Relaxed structures from a DFT study of these cases:
- interstitial Os in OsSi (Pm-3m)
- interstitial Si in OsSi (Pm-3m)
- Os on Si's site in OsSi (Pm-3m)
- Si vacancy in OsSi (Pm-3m)
- Os vacancy in OsSi (Pm-3m)
- Si on Os's site in OsSi (Pm-3m)

They can include metastable forms and reference structures, such as a clean host or a free molecule. Learned potentials proposed many of the starting structures, and made any amorphous part.

A periodic cell (108 Os and 109 Si atoms), relaxed in r2SCAN:
217
Lattice="8.8081 8.8081 8.8081 -8.8081 8.8081 -8.8081 -8.8081 8.8081 8.8081" pbc="T T T"
Si -8.808 8.808 -7.34
Si -8.808 8.808 -5.201
Os -7.287 7.287 -4.364
Os -10.33 10.33 -4.364
Os -7.287 10.33 -4.364
Si -5.849 5.849 -2.901
Si -5.845 8.808 -2.91
Si -11.768 11.768 -2.901
Si -8.808 11.772 -2.91
Si -5.849 11.768 -2.901
Si -8.808 8.808 -2.763
Os -1.521 1.521 -1.508
Os -4.407 4.407 -1.468
Os -7.335 7.335 -1.453
Os -4.4 7.339 -1.46
Os -10.281 10.281 -1.453
Os -7.335 10.281 -1.453
Os -4.4 10.277 -1.46
Os -13.209 13.209 -1.468
Os -10.277 13.216 -1.46
Os -7.339 13.216 -1.46
Os -4.407 13.209 -1.468
Os -16.095 16.095 -1.508
Os -1.521 16.095 -1.508
Si -2.971 2.971 -0.03
Si -5.869 5.869 0.011
Si -2.93 5.881 0.002
Si 0 5.883 0
Si -8.808 8.808 0.027
Si -5.865 8.808 0.009
Si -2.928 8.808 0.004
Si 0 8.808 0.001
Si -11.748 11.748 0.011
Si -5.869 11.748 0.011
Si -2.93 11.735 0.002
Si 0 11.733 0
Si -8.808 11.751 0.009
Si -14.645 14.645 -0.03
Si -2.971 14.645 -0.03
Si -11.735 14.686 0.002
Si -8.808 14.688 0.004
Si -5.881 14.686 0.002
Os -1.608 1.608 1.468
Os -4.407 4.407 1.468
Os -1.463 4.438 1.468
Os 1.463 4.438 1.468
Os -7.339 7.339 1.468
Os -4.403 7.341 1.468
Os -1.467 7.35 1.468
Os 1.467 7.35 1.468
Os -10.277 10.277 1.468
Os -7.339 10.277 1.468
Os -4.403 10.275 1.468
Os -1.467 10.266 1.468
Os 1.467 10.266 1.468
Os -13.209 13.209 1.468
Os -10.275 13.214 1.468
Os -7.341 13.214 1.468
Os -4.407 13.209 1.468
Os -1.463 13.178 1.468
Os 1.463 13.178 1.468
Os -16.008 16.008 1.468
Os -1.608 16.008 1.468
Os -10.266 16.149 1.468
Os -7.35 16.149 1.468
Os -13.178 16.153 1.468
Os -4.438 16.153 1.468
Os -13.178 19.079 1.468
Os -4.438 19.079 1.468
Si -5.869 5.869 2.925
Si -2.93 5.881 2.934
Si 0 5.883 2.936
Si 2.93 5.881 2.934
Si -8.808 8.808 2.909
Si -5.865 8.808 2.928
Si -2.928 8.808 2.932
Si 0 8.808 2.936
Si 2.928 8.808 2.932
Si -11.748 11.748 2.925
Si -5.869 11.748 2.925
Si -2.93 11.735 2.934
Si 0 11.733 2.936
Si 2.93 11.735 2.934
Si -8.808 11.751 2.928
Si -11.735 14.686 2.934
Si -8.808 14.688 2.932
Si -5.881 14.686 2.934
Si -11.733 17.616 2.936
Si -8.808 17.616 2.936
Si -5.883 17.616 2.936
Si -11.735 20.546 2.934
Si -8.808 20.544 2.932
Si -5.881 20.546 2.934
Si -2.971 2.971 2.966
Si 0 2.973 2.951
Si -14.645 14.645 2.966
Si -2.971 14.645 2.966
Si 0 14.644 2.951
Si -14.644 17.616 2.951
Si -2.973 17.616 2.951
Os -4.407 4.407 4.404
Os -1.469 4.415 4.412
Os 1.469 4.415 4.412
Os -7.335 7.335 4.389
Os -4.4 7.339 4.396
Os -1.467 7.344 4.405
Os 1.467 7.344 4.405
Os -10.281 10.281 4.389
Os -7.335 10.281 4.389
Os -4.4 10.277 4.396
Os -1.467 10.273 4.405
Os 1.467 10.273 4.405
Os -13.209 13.209 4.404
Os -10.277 13.216 4.396
Os -7.339 13.216 4.396
Os -4.407 13.209 4.404
Os -1.469 13.201 4.412
Os 1.469 13.201 4.412
Os -13.201 16.147 4.412
Os -10.273 16.15 4.405
Os -7.344 16.15 4.405
Os -4.415 16.147 4.412
Os -1.521 16.095 4.445
Os -13.201 19.086 4.412
Os -10.273 19.083 4.405
Os -7.344 19.083 4.405
Os -4.415 19.086 4.412
Si -8.808 8.808 5.7
Si -5.849 5.849 5.837
Si -5.845 8.808 5.846
Si 5.845 8.808 5.846
Si -11.768 11.768 5.837
Si -8.808 11.772 5.846
Si -5.849 11.768 5.837
Si -2.928 5.88 5.872
Si 0 5.882 5.877
Si 2.928 5.88 5.872
Si -2.926 8.808 5.867
Si 0 8.808 5.872
Si 2.926 8.808 5.867
Si -2.928 11.736 5.872
Si 0 11.734 5.877
Si 2.928 11.736 5.872
Si -11.736 14.688 5.872
Si -8.808 14.691 5.867
Si -5.88 14.688 5.872
Si -2.959 14.657 5.907
Si 0 14.653 5.899
Si -11.734 17.616 5.877
Si -8.808 17.616 5.872
Si -5.882 17.616 5.877
Si -2.964 17.616 5.899
Si -11.736 20.545 5.872
Si -8.808 20.542 5.867
Si -5.88 20.545 5.872
Os -4.393 7.339 7.333
Os -1.465 7.342 7.34
Os 1.465 7.342 7.34
Os 4.393 7.339 7.333
Os -7.287 10.33 7.3
Os -4.393 10.278 7.333
Os -1.465 10.275 7.34
Os 1.465 10.275 7.34
Os 4.393 10.278 7.333
Os -10.278 13.223 7.333
Os -7.339 13.223 7.333
Os -4.401 13.215 7.34
Os -1.469 13.208 7.348
Os 1.469 13.208 7.348
Os -4.408 16.148 7.348
Os -10.275 16.152 7.34
Os -7.342 16.152 7.34
Os -10.275 19.081 7.34
Os -7.342 19.081 7.34
Os -4.408 19.085 7.348
Os -10.278 22.009 7.333
Os -7.339 22.009 7.333
Os -1.473 16.143 7.356
Si -8.808 8.808 8.137
Si -5.836 8.808 8.793
Si -2.925 8.808 8.808
Si 0 8.808 8.809
Si 2.925 8.808 8.808
Si 5.836 8.808 8.793
Si -2.927 11.738 8.811
Si 0 11.736 8.812
Si 2.927 11.738 8.811
Si -8.808 11.781 8.793
Si -5.837 11.779 8.779
Si -5.878 14.689 8.811
Si -2.94 14.677 8.819
Si 0 14.673 8.817
Si -5.88 17.616 8.812
Si -2.943 17.616 8.817
Si -5.878 20.543 8.811
Si -8.808 23.452 8.793
Os -1.458 10.275 10.276
Os 1.458 10.275 10.276
Os -7.2 10.416 10.276
Os -4.401 13.215 10.276
Os -1.467 13.211 10.276
Os 1.467 13.211 10.276
Os -4.405 16.15 10.276
Os -1.469 16.147 10.276
Os -4.405 19.083 10.276
Si -2.94 14.677 11.733
Si 0 14.673 11.736
Si -2.943 17.616 11.736
Si -5.837 11.779 11.774
Os -4.401 13.215 13.212
Os -1.469 13.208 13.205
Os 1.469 13.208 13.205
Os -4.408 16.148 13.205
Os -1.473 16.143 13.197
Os -4.408 19.085 13.205
Si -2.959 14.657 14.645
Si 0 14.653 14.654

A periodic cell (109 Os and 108 Si atoms), relaxed in r2SCAN:
217
Lattice="8.8081 8.8081 8.8081 -8.8081 8.8081 -8.8081 -8.8081 8.8081 8.8081" pbc="T T T"
Os -8.138 9.478 -7.34
Si -5.76 11.856 -5.451
Os -4.401 7.337 -4.4
Os -7.34 10.276 -4.364
Os -4.365 10.257 -4.361
Os -7.359 13.251 -4.361
Si -2.936 5.872 -2.936
Si -8.802 8.814 -2.859
Si -5.857 8.793 -2.923
Si -2.918 8.795 -2.915
Si -5.879 11.738 -2.859
Si -2.916 11.736 -2.915
Si -8.823 11.759 -2.923
Si -8.822 14.698 -2.915
Os -4.411 4.413 -1.467
Os -1.472 4.407 -1.472
Os -4.408 7.343 -1.459
Os -1.477 7.346 -1.467
Os -1.466 10.274 -1.46
Os -13.204 13.206 -1.467
Os -10.273 13.209 -1.459
Os -4.396 13.221 -1.458
Os -10.27 16.139 -1.467
Os -1.52 16.096 -1.514
Os -7.342 16.151 -1.46
Os -7.34 10.276 -1.447
Os -4.403 10.281 -1.449
Os -7.336 13.213 -1.449
Si -2.946 5.882 0.002
Si -0.032 5.912 -0.015
Si -5.873 8.809 0.007
Si -2.938 8.818 0.006
Si 0.003 8.821 0.006
Si -8.807 11.743 0.007
Si -2.933 11.75 0.003
Si -5.866 11.75 0.017
Si -11.735 14.67 0.002
Si -8.798 14.678 0.006
Si -5.866 14.683 0.003
Si -2.923 14.694 0.022
Si -11.704 17.584 -0.015
Si -8.796 17.619 0.006
Si 0.016 2.92 0.067
Si -14.696 17.632 0.067
Os -1.529 4.465 1.468
Os 1.352 4.63 1.468
Os -4.41 7.345 1.468
Os -1.477 7.384 1.468
Os -7.34 10.276 1.468
Os -4.406 10.28 1.468
Os -1.472 10.306 1.468
Os 1.468 10.276 1.468
Os 1.459 13.124 1.468
Os -10.271 13.206 1.468
Os -7.336 13.21 1.468
Os -4.402 13.214 1.468
Os -1.472 13.237 1.468
Os -13.151 16.087 1.468
Os -10.232 16.139 1.468
Os -7.31 16.145 1.468
Os -4.379 16.144 1.468
Os -1.434 16.182 1.468
Os -12.986 18.969 1.468
Os -4.492 19.075 1.468
Si 0.016 2.92 2.869
Si -2.946 5.882 2.934
Si 2.913 5.902 2.936
Si -5.873 8.809 2.929
Si -2.938 8.818 2.93
Si 0.003 8.821 2.93
Si 2.926 8.816 2.933
Si -8.807 11.743 2.929
Si -2.933 11.75 2.933
Si 0.01 11.736 2.934
Si -5.866 11.75 2.92
Si 0.023 14.65 2.936
Si -11.735 14.67 2.934
Si -8.798 14.678 2.93
Si -5.866 14.683 2.933
Si -2.923 14.694 2.914
Si -14.696 17.632 2.869
Si -8.796 17.619 2.93
Si -5.88 17.626 2.933
Si -2.966 17.639 2.936
Si -11.714 20.529 2.936
Si -8.8 20.542 2.933
Si -0.032 5.912 2.951
Si -11.704 17.584 2.951
Si -0.112 17.504 3.357
Os -4.411 4.413 4.403
Os -1.472 4.407 4.408
Os -4.408 7.343 4.395
Os -1.477 7.346 4.403
Os 4.391 7.347 4.401
Os 1.455 7.351 4.415
Os -7.34 10.276 4.383
Os -4.403 10.281 4.385
Os -1.466 10.274 4.396
Os 1.468 10.276 4.407
Os -13.204 13.206 4.403
Os -10.273 13.209 4.395
Os -7.336 13.213 4.385
Os -4.396 13.221 4.394
Os -1.455 13.205 4.401
Os 1.481 13.201 4.415
Os -10.27 16.139 4.403
Os -1.52 16.096 4.45
Os 1.487 16.109 4.447
Os -7.342 16.151 4.396
Os -4.411 16.161 4.401
Os -10.266 19.071 4.415
Os -7.34 19.084 4.407
Os -4.415 19.097 4.415
Os -1.508 19.103 4.447
Os -10.269 22.007 4.401
Si -8.802 8.814 5.795
Si -5.879 11.738 5.795
Si -2.936 5.872 5.872
Si 2.928 5.892 5.893
Si 5.872 5.872 5.872
Si -5.857 8.793 5.859
Si -2.918 8.795 5.851
Si 0.004 8.812 5.872
Si 2.934 8.81 5.872
Si 5.852 8.816 5.851
Si -2.916 11.736 5.851
Si 0.002 11.742 5.872
Si 2.932 11.74 5.872
Si -8.823 11.759 5.859
Si -8.822 14.698 5.851
Si -5.88 14.7 5.851
Si -2.936 14.68 5.872
Si 0.008 14.66 5.893
Si 2.949 14.662 5.893
Si -8.804 17.62 5.872
Si -5.875 17.618 5.872
Si -2.956 17.624 5.893
Si -8.806 20.55 5.872
Si -5.877 20.548 5.872
Si -2.954 20.565 5.893
Os -4.401 7.337 7.336
Os 4.397 7.353 7.343
Os -7.34 10.276 7.3
Os -4.365 10.257 7.297
Os -1.458 10.263 7.329
Os 1.468 10.276 7.337
Os 4.393 10.289 7.329
Os -1.461 13.199 7.343
Os 1.47 13.209 7.348
Os -7.359 13.251 7.297
Os -4.352 13.264 7.294
Os -7.353 16.159 7.329
Os -4.417 16.155 7.343
Os -7.34 19.084 7.337
Os -4.407 19.086 7.348
Os -10.263 22.013 7.343
Os -7.327 22.01 7.329
Os -1.477 16.14 7.351
Os 1.463 16.147 7.359
Os -1.47 19.079 7.359
Si -5.76 11.856 8.387
Si 2.928 8.818 8.811
Si 5.842 8.831 8.808
Si -2.906 11.721 8.808
Si 0.008 11.734 8.811
Si 2.923 11.741 8.814
Si 5.832 11.776 8.793
Si -5.896 14.71 8.808
Si -2.95 14.667 8.83
Si -0.006 14.677 8.811
Si 2.926 14.682 8.815
Si -5.882 17.624 8.811
Si -2.939 17.61 8.811
Si -0.006 17.61 8.825
Si -8.798 20.544 8.811
Si -5.875 20.54 8.814
Si -2.934 20.542 8.815
Si -5.84 23.448 8.793
Si -8.785 23.458 8.808
Os -1.381 10.285 10.276
Os 1.468 10.276 10.276
Os 7.114 10.392 10.276
Os -6.542 11.074 10.276
Os -4.438 13.178 10.276
Os -1.493 13.216 10.276
Os 1.437 13.215 10.276
Os 4.36 13.221 10.276
Os -4.401 16.123 10.276
Os -1.471 16.146 10.276
Os -7.331 16.236 10.276
Os 1.463 16.15 10.276
Os -4.401 19.054 10.276
Os -1.466 19.08 10.276
Os -4.395 21.976 10.276
Os -7.225 24.73 10.276
Si 2.923 11.741 11.738
Si -2.95 14.667 11.722
Si -0.006 14.677 11.741
Si 2.926 14.682 11.738
Si -2.939 17.61 11.741
Si -0.006 17.61 11.728
Si -5.875 20.54 11.738
Si -2.934 20.542 11.738
Si 5.832 11.776 11.759
Si -5.84 23.448 11.759
Os 1.47 13.209 13.204
Os -1.477 16.14 13.202
Os 1.463 16.147 13.193
Os -4.407 19.086 13.204
Os -1.47 19.079 13.193
Os -4.352 13.264 13.258
Si 0.008 14.66 14.659
Si 2.949 14.662 14.659
Si -2.954 20.565 14.659
Os 1.487 16.109 16.105
Os -1.508 19.103 16.105
Si -0.112 17.504 17.195

A periodic cell (108 Os and 107 Si atoms), relaxed in r2SCAN:
215
Lattice="8.8081 8.8081 8.8081 -8.8081 8.8081 -8.8081 -8.8081 8.8081 8.8081" pbc="T T T"
Os -7.313 7.313 -7.313
Si -8.808 8.808 -5.976
Si -5.892 5.892 -5.892
Si -5.88 8.808 -5.88
Os -4.404 4.404 -4.404
Os -7.345 7.345 -4.393
Os -4.405 7.34 -4.405
Os -10.272 10.272 -4.393
Os -7.345 10.272 -4.393
Os -4.405 10.276 -4.405
Si -2.916 2.916 -2.916
Si -5.874 5.874 -2.943
Si -2.934 5.865 -2.934
Si -8.808 8.808 -2.947
Si -5.875 8.808 -2.939
Si -2.937 8.808 -2.937
Si -11.742 11.742 -2.943
Si -8.808 11.741 -2.939
Si -5.874 11.742 -2.943
Si -2.934 11.751 -2.934
Os -1.495 1.495 -1.495
Os -4.404 4.404 -1.468
Os -1.463 4.415 -1.463
Os -7.34 7.34 -1.464
Os -4.404 7.34 -1.468
Os -1.468 7.345 -1.468
Os -10.276 10.276 -1.464
Os -7.34 10.276 -1.464
Os -4.404 10.276 -1.468
Os -1.468 10.272 -1.468
Os -13.213 13.213 -1.468
Os -10.276 13.212 -1.468
Os -7.34 13.212 -1.468
Os -4.404 13.213 -1.468
Os -1.463 13.201 -1.463
Si 0 2.832 0
Si -2.928 2.928 0
Si -5.871 5.871 0
Si -2.933 5.869 0
Si 0 5.861 0
Si -8.808 8.808 0
Si -5.872 8.808 0
Si -2.936 8.808 0
Si 0 8.808 0
Si -11.745 11.745 0
Si -8.808 11.744 0
Si -5.871 11.745 0
Si -2.933 11.747 0
Si 0 11.755 0
Si -14.688 14.688 0
Si -11.747 14.683 0
Si -8.808 14.68 0
Si -5.869 14.683 0
Si -2.928 14.688 0
Si 0 14.784 0
Os -1.495 1.495 1.495
Os 1.495 1.495 1.495
Os -4.404 4.404 1.468
Os -1.463 4.415 1.463
Os 1.463 4.415 1.463
Os -7.34 7.34 1.464
Os -4.404 7.34 1.468
Os -1.468 7.345 1.468
Os 1.468 7.345 1.468
Os -10.276 10.276 1.464
Os -7.34 10.276 1.464
Os -4.404 10.276 1.468
Os -1.468 10.272 1.468
Os 1.468 10.272 1.468
Os -13.213 13.213 1.468
Os -10.276 13.212 1.468
Os -7.34 13.212 1.468
Os -4.404 13.213 1.468
Os -1.463 13.201 1.463
Os 1.463 13.201 1.463
Os -10.272 16.148 1.468
Os -7.345 16.148 1.468
Os -1.495 16.121 1.495
Os -13.201 16.153 1.463
Os -4.415 16.153 1.463
Si -2.916 2.916 2.916
Si 0 2.928 2.928
Si 2.916 2.916 2.916
Si -5.874 5.874 2.943
Si -2.934 5.865 2.934
Si 0 5.869 2.933
Si 2.934 5.865 2.934
Si -8.808 8.808 2.947
Si -5.875 8.808 2.939
Si -2.937 8.808 2.937
Si 0 8.808 2.936
Si 2.937 8.808 2.937
Si -11.742 11.742 2.943
Si -8.808 11.741 2.939
Si -5.874 11.742 2.943
Si 0 11.747 2.933
Si -2.934 11.751 2.934
Si 2.934 11.751 2.934
Si -11.751 14.682 2.934
Si -8.808 14.679 2.937
Si -5.865 14.682 2.934
Si -2.916 14.7 2.916
Si 0 14.688 2.928
Si -11.747 17.616 2.933
Si -8.808 17.616 2.936
Si -5.869 17.616 2.933
Si -2.928 17.616 2.928
Os -4.404 4.404 4.404
Os -1.468 4.404 4.404
Os 1.468 4.404 4.404
Os 4.404 4.404 4.404
Os -7.345 7.345 4.393
Os -4.405 7.34 4.405
Os -1.468 7.34 4.404
Os 1.468 7.34 4.404
Os 4.405 7.34 4.405
Os -10.272 10.272 4.393
Os -7.345 10.272 4.393
Os -4.405 10.276 4.405
Os -1.468 10.276 4.404
Os 1.468 10.276 4.404
Os 4.405 10.276 4.405
Os -10.276 13.212 4.405
Os -7.34 13.212 4.405
Os -4.404 13.212 4.404
Os -1.468 13.213 4.404
Os 1.468 13.213 4.404
Os -10.276 16.148 4.404
Os -7.34 16.148 4.404
Os -4.404 16.149 4.404
Os -1.463 16.153 4.415
Os -10.276 19.084 4.404
Os -7.34 19.084 4.404
Os -4.404 19.084 4.404
Si -5.892 5.892 5.892
Si -2.943 5.874 5.874
Si 0 5.871 5.871
Si 2.943 5.874 5.874
Si 5.892 5.892 5.892
Si -5.88 8.808 5.88
Si -2.939 8.808 5.875
Si 0 8.808 5.872
Si 2.939 8.808 5.875
Si 5.88 8.808 5.88
Si -8.808 11.736 5.88
Si -5.892 11.724 5.892
Si -2.943 11.742 5.874
Si 0 11.745 5.871
Si 2.943 11.742 5.874
Si -8.808 14.677 5.875
Si -5.874 14.674 5.874
Si -2.934 14.682 5.865
Si 0 14.683 5.869
Si -8.808 17.616 5.872
Si -5.871 17.616 5.871
Si -2.933 17.616 5.869
Si -8.808 20.555 5.875
Si -5.874 20.559 5.874
Si -8.808 8.808 5.976
Os -7.313 7.313 7.313
Os -4.393 7.345 7.345
Os -1.464 7.34 7.34
Os 1.464 7.34 7.34
Os 4.393 7.345 7.345
Os 7.313 7.313 7.313
Os -7.313 10.304 7.313
Os -4.393 10.272 7.345
Os -1.464 10.276 7.34
Os 1.464 10.276 7.34
Os 4.393 10.272 7.345
Os -7.345 13.224 7.345
Os -4.405 13.212 7.34
Os -1.468 13.212 7.34
Os 1.468 13.212 7.34
Os -4.404 16.148 7.34
Os -1.468 16.148 7.345
Os -7.34 16.153 7.34
Os -7.34 19.08 7.34
Os -4.404 19.084 7.34
Os -7.345 22.009 7.345
Si -5.976 8.808 8.808
Si -2.947 8.808 8.808
Si 0 8.808 8.808
Si 2.947 8.808 8.808
Si 5.976 8.808 8.808
Si -5.88 11.736 8.808
Si -2.939 11.741 8.808
Si 0 11.744 8.808
Si 2.939 11.741 8.808
Si -5.875 14.677 8.808
Si -2.937 14.679 8.808
Si 0 14.68 8.808
Si -5.872 17.616 8.808
Si -2.936 17.616 8.808
Si -5.875 20.555 8.808
Os -4.393 10.272 10.272
Os -1.464 10.276 10.276
Os 1.464 10.276 10.276
Os 4.393 10.272 10.272
Os -4.405 13.212 10.276
Os -1.468 13.212 10.276
Os 1.468 13.212 10.276
Os -4.404 16.148 10.276
Os -1.468 16.148 10.272
Os -4.404 19.084 10.276
Si -2.943 11.742 11.742
Si 0 11.745 11.745
Si 2.943 11.742 11.742
Si 0 14.683 11.747
Si -2.933 17.616 11.747
Si -2.934 14.682 11.751
Os -1.468 13.213 13.213
Os 1.468 13.213 13.213
Os -1.463 16.153 13.201
Si 0 14.688 14.688

A periodic cell (107 Os and 108 Si atoms), relaxed in r2SCAN:
215
Lattice="8.8081 8.8081 8.8081 -8.8081 8.8081 -8.8081 -8.8081 8.8081 8.8081" pbc="T T T"
Os -7.34 7.362 -7.34
Si -8.721 8.895 -5.959
Si -5.959 8.895 -5.959
Si -5.865 5.881 -5.865
Os -4.404 4.403 -4.404
Os -4.409 7.345 -4.409
Os -7.34 10.276 -4.426
Os -4.399 10.276 -4.399
Si -2.929 2.932 -2.929
Si -5.876 5.879 -2.943
Si -2.936 5.872 -2.936
Si -5.865 8.801 -2.945
Si -2.943 8.812 -2.943
Si -11.737 11.74 -2.943
Si -2.943 11.74 -2.943
Si -8.815 11.751 -2.945
Si -5.865 11.751 -2.945
Os -4.405 4.405 -1.469
Os -1.463 4.399 -1.463
Os -7.34 7.34 -1.465
Os -4.404 7.34 -1.467
Os -1.469 7.341 -1.469
Os -10.276 10.276 -1.465
Os -7.34 10.276 -1.479
Os -4.404 10.276 -1.465
Os -1.469 10.276 -1.469
Os -13.212 13.211 -1.469
Os -10.277 13.213 -1.467
Os -7.34 13.212 -1.465
Os -4.404 13.213 -1.467
Os -1.469 13.211 -1.469
Si -2.927 2.943 -0.007
Si -5.872 5.872 0
Si -2.929 5.865 0.004
Si -0.007 5.863 -0.007
Si -8.809 8.808 -0.003
Si -5.872 8.808 -0.003
Si -2.936 8.808 0
Si 0 8.805 0
Si -11.744 11.745 0
Si -8.809 11.745 -0.003
Si -5.872 11.745 -0.003
Si -2.936 11.745 0
Si 0 11.747 0
Si -14.673 14.689 -0.007
Si -11.751 14.687 0.004
Si -8.809 14.68 0
Si -5.872 14.68 0
Si -2.929 14.687 0.004
Si -0.007 14.689 -0.007
Si 0.087 0.087 0.087
Si 0.087 2.849 0.087
Os -1.446 1.468 1.468
Os -1.473 4.409 1.468
Os 1.468 4.382 1.468
Os -7.34 7.342 1.468
Os -4.403 7.339 1.468
Os -1.468 7.343 1.468
Os 1.468 7.329 1.468
Os -10.275 10.276 1.468
Os -7.34 10.276 1.468
Os -4.406 10.276 1.468
Os -1.466 10.276 1.468
Os 1.468 10.276 1.468
Os -10.277 13.213 1.468
Os -7.34 13.211 1.468
Os -4.403 13.213 1.468
Os -1.468 13.209 1.468
Os 1.468 13.223 1.468
Os -13.207 16.143 1.468
Os -10.273 16.149 1.468
Os -7.34 16.15 1.468
Os -4.407 16.149 1.468
Os -1.473 16.143 1.468
Si 0.087 2.849 2.849
Si 2.849 2.849 2.849
Si -2.927 2.943 2.943
Si -5.872 5.872 2.936
Si -2.929 5.865 2.932
Si -0.007 5.863 2.943
Si 2.943 5.863 2.943
Si -8.809 8.808 2.939
Si -5.872 8.808 2.939
Si -2.936 8.808 2.936
Si 0 8.805 2.937
Si 2.937 8.805 2.937
Si -11.744 11.745 2.936
Si -8.809 11.745 2.939
Si -5.872 11.745 2.939
Si -2.936 11.745 2.936
Si 0 11.747 2.937
Si 2.937 11.747 2.937
Si -11.751 14.687 2.932
Si -8.809 14.68 2.936
Si -5.872 14.68 2.936
Si -2.929 14.687 2.932
Si -0.007 14.689 2.943
Si -11.753 17.609 2.943
Si -8.811 17.616 2.937
Si -5.869 17.616 2.937
Si -2.927 17.609 2.943
Os -4.405 4.405 4.405
Os -1.463 4.399 4.399
Os 1.468 4.409 4.409
Os 4.399 4.399 4.399
Os -7.34 7.34 4.401
Os -4.404 7.34 4.403
Os -1.469 7.341 4.405
Os 1.468 7.343 4.404
Os 4.405 7.341 4.405
Os -10.276 10.276 4.401
Os -7.34 10.276 4.415
Os -4.404 10.276 4.401
Os -1.469 10.276 4.405
Os 1.468 10.276 4.402
Os 4.405 10.276 4.405
Os -10.277 13.213 4.403
Os -7.34 13.212 4.401
Os -4.404 13.213 4.403
Os -1.469 13.211 4.405
Os 1.468 13.209 4.404
Os -10.275 16.148 4.405
Os -7.34 16.147 4.405
Os -4.405 16.148 4.405
Os 1.468 16.143 4.409
Os -1.463 16.154 4.399
Os -10.273 19.084 4.404
Os -7.34 19.084 4.402
Os -4.407 19.084 4.404
Os -1.473 19.084 4.409
Si -5.876 5.879 5.879
Si -2.936 5.872 5.872
Si 0.004 5.865 5.865
Si 2.932 5.865 5.865
Si 5.872 5.872 5.872
Si -5.865 8.801 5.881
Si -2.943 8.812 5.879
Si 0 8.808 5.872
Si 2.936 8.808 5.872
Si 5.879 8.812 5.879
Si -2.943 11.74 5.879
Si 0 11.745 5.872
Si 2.936 11.745 5.872
Si -8.815 11.751 5.881
Si -5.865 11.751 5.881
Si -8.804 14.673 5.879
Si -5.876 14.673 5.879
Si -2.936 14.68 5.872
Si 0.004 14.687 5.865
Si -8.809 17.616 5.872
Si -5.872 17.616 5.872
Si -2.929 17.62 5.865
Si -0.007 17.609 5.863
Si -8.809 20.553 5.872
Si -5.872 20.553 5.872
Os -4.409 7.345 7.345
Os -1.467 7.34 7.34
Os 1.468 7.339 7.339
Os 4.403 7.34 7.34
Os 7.345 7.345 7.345
Os -4.399 10.276 7.335
Os -1.465 10.276 7.34
Os 1.468 10.276 7.342
Os 4.401 10.276 7.34
Os 7.335 10.276 7.335
Os -7.34 13.217 7.335
Os -4.409 13.207 7.345
Os -1.467 13.213 7.34
Os 1.468 13.213 7.339
Os -4.404 16.149 7.34
Os -1.469 16.148 7.341
Os -7.34 16.152 7.34
Os -7.34 19.084 7.342
Os -4.403 19.084 7.339
Os -7.34 22.017 7.34
Os -7.34 10.276 7.362
Si -2.945 8.801 8.801
Si -0.003 8.808 8.808
Si 2.939 8.808 8.808
Si 5.881 8.801 8.801
Si -0.003 11.745 8.808
Si 2.939 11.745 8.808
Si -2.945 11.751 8.801
Si -5.865 14.671 8.801
Si -2.943 14.673 8.812
Si 0 14.68 8.808
Si -5.872 17.613 8.808
Si -2.936 17.616 8.808
Si -5.872 20.555 8.808
Si -5.959 8.895 8.895
Si -5.959 11.657 8.895
Os -4.426 10.276 10.276
Os -1.479 10.276 10.276
Os 1.468 10.276 10.276
Os 4.415 10.276 10.276
Os -4.399 13.217 10.276
Os -1.465 13.212 10.276
Os 1.468 13.211 10.276
Os 4.401 13.212 10.276
Os -1.469 16.147 10.276
Os -4.404 16.152 10.276
Os -4.406 19.084 10.276
Os -4.404 22.017 10.276
Si -0.003 11.745 11.745
Si 2.939 11.745 11.745
Si -2.943 14.673 11.74
Si 0 14.68 11.745
Si -2.936 17.616 11.745
Si -2.945 11.751 11.751
Os -1.467 13.213 13.213
Os 1.468 13.213 13.213
Os -1.469 16.148 13.211
Si 0.004 14.687 14.687
Si -0.007 17.609 14.689
Os 1.468 16.143 16.143
